Relaxed surfaces of GePd6PtTe2 (I4mm)

Miller indices refer to the conventional cell with roughly a = 4.0 Å, c = 20.3 Å. A slab's termination, or an adsorbate's site, needn't be the most stable one. Unless it was free, the lattice is the bulk crystal's, which may come from another functional.

A (001) slab (2 Ge, 12 Pd, 2 Pt and 4 Te atoms), relaxed in r2SCAN with the first 8 atoms held:
20
Lattice="4.0199 0 0 0 4.0199 0 0 0 32.6838" pbc="T T F"
Pd 2.01 0 12.906
Pd 0 2.01 12.906
Te 2.01 2.01 14.901
Pt 0 0 15.038
Pd 2.01 2.01 17.646
Te 0 0 17.764
Pd 2.01 0 19.732
Pd 0 2.01 19.732
Pd 0 0 7.218
Te 2.01 2.01 7.269
Pd 2.01 0 9.252
Pd 0 2.01 9.252
Ge 0 0 11.084
Pd 2.01 2.01 11.07
Pd 0 0 21.565
Ge 2.01 2.01 21.552
Pd 2.01 0 23.371
Pd 0 2.01 23.371
Pt 2.01 2.01 25.341
Te 0 0 25.512

A (105) slab (4 Ge, 24 Pd, 4 Pt and 8 Te atoms), relaxed in r2SCAN with the first 15 atoms held:
40
Lattice="4.0199 0 0 -2.0099 14.5387 0 0 0 25.7196" pbc="T T F"
Pd 2.01 6.137 11.317
Pt 2.01 9.067 11.339
Ge 2.01 3.421 11.501
Pd 2.01 0.7 11.679
Pd 0 12.342 11.689
Te 0 7.58 12.697
Pd 0 4.748 12.77
Pd 0 2.028 12.95
Pd 2.01 13.849 13.131
Te 2.01 11.037 13.223
Pd 2.01 3.359 14.222
Pt 2.01 6.289 14.244
Ge 2.01 0.643 14.406
Pd 0 9.563 14.594
Pd 0 12.46 14.584
Pd 0 4.67 7.113
Te 0 2.072 7.501
Pd 0 7.302 7.476
Te 0 10.62 8.334
Ge 2.01 6.189 8.547
Pd 2.01 8.871 8.583
Pd 2.01 3.602 8.681
Pd 2.01 0.781 8.844
Pd 0 5.121 9.774
Pt 2.01 11.374 9.937
Pd 0 7.782 10.08
Te 2.01 13.996 10.228
Pd 0 2.444 10.315
Pd 0 1.806 15.606
Pd 2.01 13.751 15.806
Pd 0 7.107 15.907
Pd 2.01 10.995 16.107
Te 0 4.429 16.248
Ge 0 12.139 17.154
Pt 2.01 3 17.295
Pd 0 9.628 17.319
Pd 2.01 0.175 17.373
Te 2.01 7.931 17.473
Pd 2.01 12.962 18.329
Te 0 1.558 18.532
